Relaxed structures: P63/mmc NiSb(10-11) on P63/mmc AuSn(0001)

4 cells of NiSb(10-11) on 6 of AuSn(0001), with [01-1-1] along [11-20]; the film is strained by +2.5% and −0.8% in the plane and −0.4% along its normal. The learned potential PET-MAD placed the film on the substrate, for up to three pairs of terminations. DFT then relaxed up to 6 Å on each side of the interface, with the rest of the substrate held and the rest of the film rigid, and the same atoms of each slab alone.

The interface (30 Au, 40 Ni, 40 Sb and 30 Sn atoms), relaxed in r2SCAN+rVV10:
140
Lattice="-8.6686 0 0 2.1671 -11.2608 0 0 0 40.32" pbc="T T F"
Sn -4.341 -10.009 7.028
Sn -0.007 -10.009 7.028
Sn -6.508 -6.256 7.028
Sn -2.174 -6.256 7.028
Sn -4.341 -2.502 7.028
Sn -0.007 -2.502 7.028
Au -4.34 -7.507 8.214
Au -0.006 -7.507 8.214
Au -6.508 -3.753 8.214
Au -2.173 -3.753 8.214
Au -4.34 0 8.214
Au -0.006 0 8.214
Sn -6.504 -8.759 9.662
Sn -2.17 -8.759 9.662
Sn -4.337 -5.005 9.662
Sn -0.003 -5.005 9.662
Sn -6.504 -1.251 9.662
Sn -2.17 -1.251 9.662
Au -4.337 -7.508 11.092
Au -0.002 -7.508 11.092
Au -6.504 -3.754 11.092
Au -2.17 -3.754 11.092
Au -4.337 -0.001 11.092
Au -0.002 -0.001 11.092
Sn -4.334 -10.01 12.501
Sn 0 -10.01 12.501
Sn -6.501 -6.256 12.501
Sn -2.167 -6.256 12.501
Sn -4.334 -2.502 12.501
Sn 0 -2.502 12.501
Au -4.334 -7.507 13.897
Au 0 -7.507 13.897
Au -6.501 -3.754 13.897
Au -2.167 -3.754 13.897
Au -4.334 0 13.897
Au 0 0 13.897
Sn -4.274 -5.027 15.324
Sn 0.02 -5.02 15.346
Sn -6.509 -1.269 15.316
Sn -2.175 -1.244 15.309
Sn -6.555 -8.655 15.399
Sn -2.199 -8.694 15.358
Au -2.218 -11.233 16.642
Au 2.138 -11.202 16.662
Au -6.371 -3.968 16.737
Au -2.116 -3.799 16.709
Au -4.374 -7.457 16.76
Au -0.124 -7.437 16.807
Sn 0.218 -2.511 17.809
Sn -0.044 -10.057 17.987
Sn -4.438 -10.014 18.015
Sn -4.238 -2.42 17.963
Sn -2.336 -6.11 18.244
Sn -6.677 -6.341 18.266
Au -2.259 -11.107 19.425
Au -1.89 -2.946 19.406
Au -0.17 -0.225 19.443
Au -0.684 -7.932 19.542
Au -6.254 -3.54 19.471
Au -4.411 -7.621 19.556
Ni -1.327 -5.18 20.518
Ni -4.534 -10.422 20.58
Ni -6.999 -7.646 20.565
Ni -4.085 -2.174 20.595
Sb 0.429 -3.446 21.446
Sb -2.243 -0.594 21.458
Sb -2.743 -9.027 21.602
Sb -5.428 -6.126 21.697
Ni -0.177 -9.258 21.838
Ni -2.918 -6.527 21.873
Ni -5.625 -3.633 21.944
Ni -8.331 -0.846 21.89
Sb -2.987 -3.935 21.996
Sb -5.766 -1.038 22.042
Sb -6.278 -9.502 22.087
Sb -0.202 -6.686 22.078
Ni -1.271 -2.317 23.205
Ni -1.765 -10.752 23.262
Ni -4.49 -7.918 23.321
Ni -7.226 -5.085 23.278
Sb -0.053 -9.186 24.417
Sb -2.743 -6.358 24.423
Sb -5.467 -3.519 24.439
Sb -8.201 -0.74 24.414
Ni -2.837 -3.789 24.634
Ni -6.105 -9.41 24.653
Ni -0.131 -6.608 24.655
Ni -5.564 -0.945 24.653
Sb -3.487 -9.655 24.882
Sb -6.203 -6.823 24.895
Sb -0.24 -3.999 24.866
Sb -2.938 -1.213 24.851
Ni 0.957 -10.883 26.052
Ni -1.752 -8.068 26.052
Ni -4.461 -5.253 26.052
Ni -7.17 -2.438 26.052
Sb -5.969 -9.294 27.221
Sb -0.009 -6.479 27.221
Sb -2.718 -3.664 27.221
Sb -5.427 -0.848 27.221
Ni -3.35 -9.533 27.457
Ni -6.058 -6.717 27.457
Ni -0.099 -3.902 27.457
Ni -2.808 -1.087 27.457
Sb -0.73 -9.771 27.695
Sb -3.439 -6.955 27.695
Sb -6.148 -4.14 27.695
Sb -0.189 -1.325 27.695
Ni -4.948 -11.004 28.831
Ni 1.011 -8.189 28.831
Ni -1.698 -5.373 28.831
Ni -4.407 -2.558 28.831
Sb -3.213 -9.432 30.067
Sb -5.922 -6.617 30.067
Sb 0.038 -3.802 30.067
Sb -2.671 -0.987 30.067
Ni -0.578 -9.657 30.271
Ni -3.287 -6.842 30.271
Ni -5.996 -4.027 30.271
Ni -0.036 -1.211 30.271
Sb -6.648 -9.908 30.442
Sb -0.688 -7.092 30.442
Sb -3.397 -4.277 30.442
Sb -6.106 -1.462 30.442
Ni -2.179 -11.127 31.669
Ni -4.888 -8.312 31.669
Ni -7.597 -5.497 31.669
Ni -1.637 -2.682 31.669
Ni -6.52 -9.849 32.87
Sb -0.374 -9.553 32.878
Ni -0.56 -7.034 32.87
Sb -3.083 -6.738 32.878
Ni -3.269 -4.219 32.87
Sb -5.792 -3.923 32.878
Ni -5.978 -1.403 32.87
Sb 0.168 -1.108 32.878
Sb -3.984 -10.127 33.327
Sb -6.693 -7.312 33.327
Sb -0.734 -4.497 33.327
Sb -3.442 -1.681 33.327

The strained slab of P63/mmc NiSb(10-11) alone (40 Ni and 40 Sb atoms), relaxed in r2SCAN+rVV10:
80
Lattice="-8.6686 0 0 2.1671 -11.2608 0 0 0 25.6" pbc="T T F"
Ni -4.436 -10.485 6.535
Ni -7.145 -7.669 6.535
Ni -1.185 -4.854 6.536
Ni -3.894 -2.039 6.535
Sb -2.664 -8.948 7.198
Sb -5.373 -6.133 7.198
Sb 0.587 -3.317 7.198
Sb -2.122 -0.502 7.198
Ni -0.148 -9.259 7.677
Ni -2.857 -6.443 7.677
Ni -5.566 -3.628 7.677
Ni -8.275 -0.813 7.677
Sb -6.25 -9.517 7.786
Sb -0.29 -6.702 7.786
Sb -2.999 -3.887 7.786
Sb -5.708 -1.071 7.786
Ni -1.748 -10.733 8.947
Ni -4.457 -7.918 8.947
Ni -7.166 -5.103 8.947
Ni -1.206 -2.288 8.947
Sb -0.027 -9.181 10.177
Sb -2.736 -6.366 10.177
Sb -5.445 -3.551 10.177
Sb -8.154 -0.736 10.177
Ni -6.069 -9.408 10.357
Ni -0.109 -6.593 10.357
Ni -2.818 -3.778 10.357
Ni -5.527 -0.963 10.357
Sb -3.45 -9.636 10.549
Sb -6.159 -6.821 10.549
Sb -0.199 -4.006 10.549
Sb -2.908 -1.191 10.549
Ni 0.989 -10.886 11.768
Ni -1.72 -8.07 11.768
Ni -4.429 -5.255 11.768
Ni -7.138 -2.44 11.768
Sb -5.937 -9.296 12.937
Sb 0.023 -6.481 12.937
Sb -2.686 -3.666 12.937
Sb -5.395 -0.851 12.937
Ni -3.317 -9.535 13.173
Ni -6.026 -6.72 13.173
Ni -0.067 -3.904 13.173
Ni -2.776 -1.089 13.173
Sb -0.698 -9.773 13.41
Sb -3.407 -6.958 13.41
Sb -6.116 -4.143 13.41
Sb -0.156 -1.327 13.41
Ni -4.916 -11.006 14.547
Ni 1.043 -8.191 14.547
Ni -1.665 -5.376 14.547
Ni -4.374 -2.56 14.547
Sb -3.181 -9.434 15.783
Sb -5.89 -6.619 15.783
Sb 0.07 -3.804 15.783
Sb -2.639 -0.989 15.783
Ni -0.546 -9.659 15.987
Ni -3.255 -6.844 15.987
Ni -5.964 -4.029 15.987
Ni -0.004 -1.214 15.987
Sb -6.615 -9.91 16.158
Sb -0.656 -7.095 16.158
Sb -3.365 -4.279 16.158
Sb -6.074 -1.464 16.158
Ni -2.147 -11.13 17.385
Ni -4.856 -8.314 17.385
Ni -7.564 -5.499 17.385
Ni -1.605 -2.684 17.385
Ni -6.488 -9.851 18.586
Sb -0.342 -9.556 18.594
Ni -0.528 -7.036 18.586
Sb -3.051 -6.74 18.594
Ni -3.237 -4.221 18.586
Sb -5.76 -3.925 18.594
Ni -5.946 -1.406 18.586
Sb 0.2 -1.11 18.594
Sb -3.952 -10.129 19.043
Sb -6.661 -7.314 19.043
Sb -0.701 -4.499 19.043
Sb -3.41 -1.683 19.043

The interface (30 Au, 40 Ni, 40 Sb and 30 Sn atoms), relaxed in r2SCAN+rVV10:
140
Lattice="-8.6686 0 0 2.1671 -11.2608 0 0 0 40.32" pbc="T T F"
Au -4.34 -7.518 6.869
Au -0.006 -7.518 6.869
Au -6.508 -3.764 6.869
Au -2.173 -3.764 6.869
Au -4.341 -0.011 6.869
Au -0.006 -0.011 6.869
Sn -4.339 -10.017 8.041
Sn -0.005 -10.017 8.041
Sn -6.506 -6.263 8.041
Sn -2.172 -6.263 8.041
Sn -4.339 -2.51 8.041
Sn -0.005 -2.51 8.041
Au -6.499 -11.258 9.679
Au -2.164 -11.258 9.679
Au -4.332 -7.504 9.679
Au 0.003 -7.504 9.679
Au -6.499 -3.75 9.679
Au -2.164 -3.75 9.679
Sn -6.499 -8.757 11.037
Sn -2.165 -8.757 11.037
Sn -4.332 -5.003 11.037
Sn 0.002 -5.003 11.037
Sn -6.499 -1.25 11.037
Sn -2.165 -1.25 11.037
Au -4.334 -7.507 12.477
Au 0 -7.507 12.477
Au -6.501 -3.754 12.477
Au -2.167 -3.754 12.477
Au -4.334 0 12.477
Au 0 0 12.477
Sn -4.334 -10.01 13.874
Sn 0 -10.01 13.874
Sn -6.501 -6.256 13.874
Sn -2.167 -6.256 13.874
Sn -4.334 -2.502 13.874
Sn 0 -2.502 13.874
Au -2.19 -11.186 15.243
Au 2.14 -11.184 15.249
Au -2.143 -3.774 15.234
Au -6.459 -3.791 15.257
Au -4.32 -7.532 15.359
Au 0.004 -7.532 15.359
Sn -6.564 -1.198 16.525
Sn -2.196 -1.229 16.539
Sn -6.434 -8.692 16.749
Sn -4.334 -5.06 16.678
Sn 0.068 -5.008 16.66
Sn -2.175 -8.665 16.804
Au -2.097 -3.72 17.957
Au -4.286 -0.068 17.986
Au 1.941 -11.242 18.058
Au -6.609 -3.557 18.07
Au 0.182 -7.432 18.274
Au -4.246 -7.597 18.566
Sn -4.367 -10.391 19.118
Sn -4.278 -2.579 19.191
Sn -0.215 -9.994 19.398
Sn -2.006 -6.093 19.433
Sn -6.256 -5.906 19.381
Sn -0.111 -2.339 19.374
Ni -2.17 -3.568 20.599
Ni -4.819 -0.547 20.629
Ni 0.372 -6.396 20.745
Ni -5.336 -8.926 20.807
Sb 1.649 -10.59 21.748
Sb -6.527 -2.175 21.691
Sb -3.907 -5.018 21.787
Ni -0.949 -10.382 21.934
Sb -1.246 -7.876 21.914
Ni -6.482 -4.781 21.949
Ni -0.466 -1.928 21.933
Ni -3.755 -7.537 22.117
Sb -3.086 -1.712 22.134
Sb -3.617 -10.12 22.212
Sb -0.42 -4.525 22.203
Sb -6.436 -7.328 22.294
Ni -4.876 -3.287 23.408
Ni -7.54 -0.51 23.41
Ni 0.538 -8.957 23.477
Ni -2.206 -6.095 23.512
Sb -0.646 -2.05 24.54
Sb -1.2 -10.522 24.561
Sb -3.93 -7.69 24.632
Sb -6.612 -4.856 24.562
Ni -3.805 -10.266 24.805
Ni -6.542 -7.445 24.838
Ni -0.558 -4.628 24.786
Ni -3.257 -1.814 24.776
Sb -6.413 -10.054 25.029
Sb -3.188 -4.365 25.05
Sb -5.876 -1.59 25.023
Sb -0.474 -7.206 25.058
Ni -2.211 -8.79 26.214
Ni -4.92 -5.974 26.214
Ni -7.629 -3.159 26.214
Ni -1.669 -0.344 26.214
Sb -3.954 -10.379 27.383
Sb -6.663 -7.564 27.383
Sb -0.704 -4.748 27.383
Sb -3.412 -1.933 27.383
Ni -6.573 -10.14 27.619
Ni -0.614 -7.325 27.619
Ni -3.323 -4.51 27.619
Ni -6.032 -1.695 27.619
Sb -0.524 -9.902 27.856
Sb -3.233 -7.087 27.856
Sb -5.942 -4.272 27.856
Sb 0.018 -1.456 27.856
Ni -4.974 -8.669 28.993
Ni 0.985 -5.854 28.993
Ni -1.724 -3.039 28.993
Ni -4.433 -0.223 28.993
Sb 1.959 -10.241 30.229
Sb -0.75 -7.425 30.229
Sb -3.459 -4.61 30.229
Sb -6.168 -1.795 30.229
Ni -0.676 -10.016 30.433
Ni -3.385 -7.201 30.433
Ni -6.094 -4.386 30.433
Ni -0.135 -1.57 30.433
Sb -3.275 -9.765 30.604
Sb -5.984 -6.95 30.604
Sb -0.024 -4.135 30.604
Sb -2.733 -1.32 30.604
Ni 0.925 -8.546 31.831
Ni -1.784 -5.73 31.831
Ni -4.493 -2.915 31.831
Ni -7.202 -0.1 31.831
Sb -0.88 -10.119 33.039
Ni -3.403 -9.824 33.032
Sb -3.589 -7.304 33.039
Ni -6.112 -7.009 33.032
Sb -6.298 -4.489 33.039
Ni -0.153 -4.193 33.032
Sb -0.339 -1.674 33.039
Ni -2.861 -1.378 33.032
Sb -5.939 -9.546 33.489
Sb 0.021 -6.731 33.489
Sb -2.688 -3.916 33.489
Sb -5.397 -1.1 33.489

The interface (30 Au, 40 Ni, 40 Sb and 30 Sn atoms), relaxed in r2SCAN+rVV10:
140
Lattice="-8.6686 0 0 2.1671 -11.2608 0 0 0 40.32" pbc="T T F"
Sn -4.341 -10.009 6.801
Sn -0.007 -10.009 6.801
Sn -6.508 -6.256 6.801
Sn -2.174 -6.256 6.801
Sn -4.341 -2.502 6.801
Sn -0.007 -2.502 6.801
Au -4.34 -7.507 7.987
Au -0.006 -7.507 7.987
Au -6.508 -3.753 7.987
Au -2.173 -3.753 7.987
Au -4.34 0 7.987
Au -0.006 0 7.987
Sn -6.504 -8.759 9.435
Sn -2.17 -8.759 9.435
Sn -4.337 -5.005 9.435
Sn -0.003 -5.005 9.435
Sn -6.504 -1.251 9.435
Sn -2.17 -1.251 9.435
Au -4.337 -7.508 10.864
Au -0.002 -7.508 10.864
Au -6.504 -3.754 10.864
Au -2.17 -3.754 10.864
Au -4.337 -0.001 10.864
Au -0.002 -0.001 10.864
Sn -4.334 -10.01 12.273
Sn 0 -10.01 12.273
Sn -6.501 -6.256 12.273
Sn -2.167 -6.256 12.273
Sn -4.334 -2.502 12.273
Sn 0 -2.502 12.273
Au -4.334 -7.507 13.669
Au 0 -7.507 13.669
Au -6.501 -3.754 13.669
Au -2.167 -3.754 13.669
Au -4.334 0 13.669
Au 0 0 13.669
Sn -6.376 -8.768 15.131
Sn -2.173 -8.76 15.134
Sn 0.002 -4.913 15.063
Sn -2.224 -1.208 15.112
Sn -4.404 -5.082 15.164
Sn -6.478 -1.2 15.175
Au 0.217 -7.393 16.376
Au -2.272 -3.755 16.4
Au -6.542 -3.677 16.505
Au -0.014 -0.042 16.479
Au -2.229 -11.242 16.629
Au -4.311 -7.657 16.692
Sn -2.073 -6.419 17.643
Sn 0.014 -9.941 17.65
Sn -6.351 -6.098 17.845
Sn -0.126 -2.583 17.792
Sn -4.406 -2.5 17.913
Sn -4.419 -10.119 17.981
Au 0.186 -7.5 19.072
Au -2.233 -4.118 19.075
Au -0.299 -0.213 19.247
Au -6.68 -3.558 19.402
Au -3.4 -0.331 19.449
Au -4.189 -6.571 19.532
Sb -0.122 -5.212 20.933
Sb -3.544 -10.834 20.972
Sb -6.204 -8.039 20.971
Sb -2.9 -2.492 21.155
Ni -5.469 -2.143 21.349
Ni -2.718 -5.061 21.424
Ni -6.052 -10.527 21.476
Sb 0.092 -10.229 21.524
Ni -0.059 -7.723 21.533
Sb -2.553 -7.648 21.519
Sb -5.281 -4.735 21.531
Sb -8.028 -1.827 21.45
Ni -4.345 -9.108 22.712
Ni -7.027 -6.261 22.698
Ni -1.054 -3.422 22.676
Ni -3.829 -0.614 22.681
Sb -6.094 -10.686 23.94
Sb -2.824 -5.063 23.894
Sb -5.556 -2.228 23.869
Sb -0.131 -7.855 23.969
Ni -0.057 -10.463 24.148
Ni -2.781 -7.633 24.142
Ni -5.467 -4.8 24.144
Ni -8.158 -1.982 24.135
Sb -2.662 -10.208 24.341
Sb -5.377 -7.389 24.324
Sb 0.585 -4.572 24.324
Sb -2.106 -1.757 24.34
Ni -3.841 -3.335 25.522
Ni -6.545 -0.529 25.546
Ni 1.57 -8.974 25.554
Ni -1.145 -6.15 25.553
Sb -0.169 -10.555 26.705
Sb -2.878 -7.74 26.705
Sb -5.587 -4.925 26.705
Sb 0.373 -2.109 26.705
Ni -2.788 -10.316 26.941
Ni -5.497 -7.501 26.941
Ni 0.463 -4.686 26.941
Ni -2.246 -1.871 26.941
Sb -5.407 -10.078 27.179
Sb 0.553 -7.263 27.179
Sb -2.156 -4.448 27.179
Sb -4.865 -1.633 27.179
Ni -1.191 -8.852 28.347
Ni -3.9 -6.037 28.347
Ni -6.609 -3.221 28.347
Ni -0.649 -0.406 28.347
Sb -2.924 -10.417 29.538
Sb -5.633 -7.602 29.538
Sb 0.327 -4.787 29.538
Sb -2.382 -1.972 29.538
Ni -5.542 -10.181 29.745
Ni 0.417 -7.366 29.745
Ni -2.292 -4.551 29.745
Ni -5 -1.736 29.745
Sb 0.498 -9.954 29.932
Sb -2.211 -7.139 29.932
Sb -4.92 -4.324 29.932
Sb -7.629 -1.508 29.932
Ni -3.944 -8.707 31.152
Ni -6.653 -5.892 31.152
Ni -0.693 -3.077 31.152
Ni -3.402 -0.262 31.152
Sb -5.744 -10.31 32.31
Sb 0.215 -7.495 32.31
Sb -2.494 -4.68 32.31
Sb -5.203 -1.865 32.31
Ni 0.357 -10.046 32.436
Ni -2.352 -7.231 32.436
Ni -5.061 -4.415 32.436
Ni -7.77 -1.6 32.436
Sb -2.15 -9.726 32.891
Sb -4.859 -6.911 32.891
Sb -7.568 -4.096 32.891
Sb -1.608 -1.28 32.891
Ni -3.906 -11.259 33.559
Ni -6.615 -8.444 33.559
Ni -0.655 -5.629 33.559
Ni -3.364 -2.814 33.559

The strained slab of P63/mmc NiSb(10-11) alone (40 Ni and 40 Sb atoms), relaxed in r2SCAN+rVV10:
80
Lattice="-8.6686 0 0 2.1671 -11.2608 0 0 0 25.6" pbc="T T F"
Sb -3.517 -10.951 6.552
Sb -6.226 -8.136 6.552
Sb -0.266 -5.321 6.552
Sb -2.975 -2.505 6.552
Ni -6.036 -10.669 7.018
Sb 0.105 -10.377 6.983
Ni -0.076 -7.853 7.018
Sb -2.604 -7.562 6.983
Ni -2.785 -5.038 7.018
Sb -5.313 -4.747 6.983
Ni -5.494 -2.223 7.018
Sb -8.022 -1.931 6.983
Ni -4.371 -9.102 8.172
Ni -7.08 -6.287 8.172
Ni -1.12 -3.472 8.172
Ni -3.829 -0.656 8.172
Sb -6.11 -10.692 9.439
Sb -0.15 -7.877 9.439
Sb -2.859 -5.061 9.439
Sb -5.568 -2.246 9.439
Ni -0.049 -10.445 9.61
Ni -2.758 -7.63 9.61
Ni -5.467 -4.815 9.61
Ni -8.176 -2 9.61
Sb -2.681 -10.218 9.785
Sb -5.39 -7.403 9.785
Sb 0.57 -4.588 9.785
Sb -2.139 -1.773 9.785
Ni 1.566 -8.963 11.059
Ni -1.143 -6.148 11.059
Ni -3.852 -3.333 11.059
Ni -6.56 -0.518 11.059
Sb -0.178 -10.553 12.191
Sb -2.887 -7.738 12.191
Sb -5.596 -4.923 12.191
Sb 0.364 -2.107 12.191
Ni -2.797 -10.315 12.428
Ni -5.506 -7.499 12.428
Ni 0.454 -4.684 12.428
Ni -2.255 -1.869 12.428
Sb -5.416 -10.076 12.665
Sb 0.543 -7.261 12.665
Sb -2.166 -4.446 12.665
Sb -4.875 -1.631 12.665
Ni -1.2 -8.85 13.834
Ni -3.909 -6.035 13.834
Ni -6.618 -3.219 13.834
Ni -0.658 -0.404 13.834
Sb -2.933 -10.415 15.025
Sb -5.642 -7.6 15.025
Sb 0.318 -4.785 15.025
Sb -2.391 -1.97 15.025
Ni -5.551 -10.179 15.232
Ni 0.408 -7.364 15.232
Ni -2.301 -4.549 15.232
Ni -5.01 -1.734 15.232
Sb 0.489 -9.952 15.418
Sb -2.22 -7.137 15.418
Sb -4.929 -4.322 15.418
Sb -7.638 -1.507 15.418
Ni -3.953 -8.705 16.639
Ni -6.662 -5.89 16.639
Ni -0.702 -3.075 16.639
Ni -3.411 -0.26 16.639
Sb -5.753 -10.308 17.797
Sb 0.206 -7.493 17.797
Sb -2.503 -4.678 17.797
Sb -5.212 -1.863 17.797
Ni 0.348 -10.044 17.922
Ni -2.361 -7.229 17.922
Ni -5.07 -4.413 17.922
Ni -7.779 -1.598 17.922
Sb -2.159 -9.724 18.377
Sb -4.868 -6.909 18.377
Sb -7.577 -4.094 18.377
Sb -1.617 -1.278 18.377
Ni -3.915 -11.257 19.045
Ni -6.624 -8.442 19.045
Ni -0.664 -5.627 19.045
Ni -3.373 -2.812 19.045
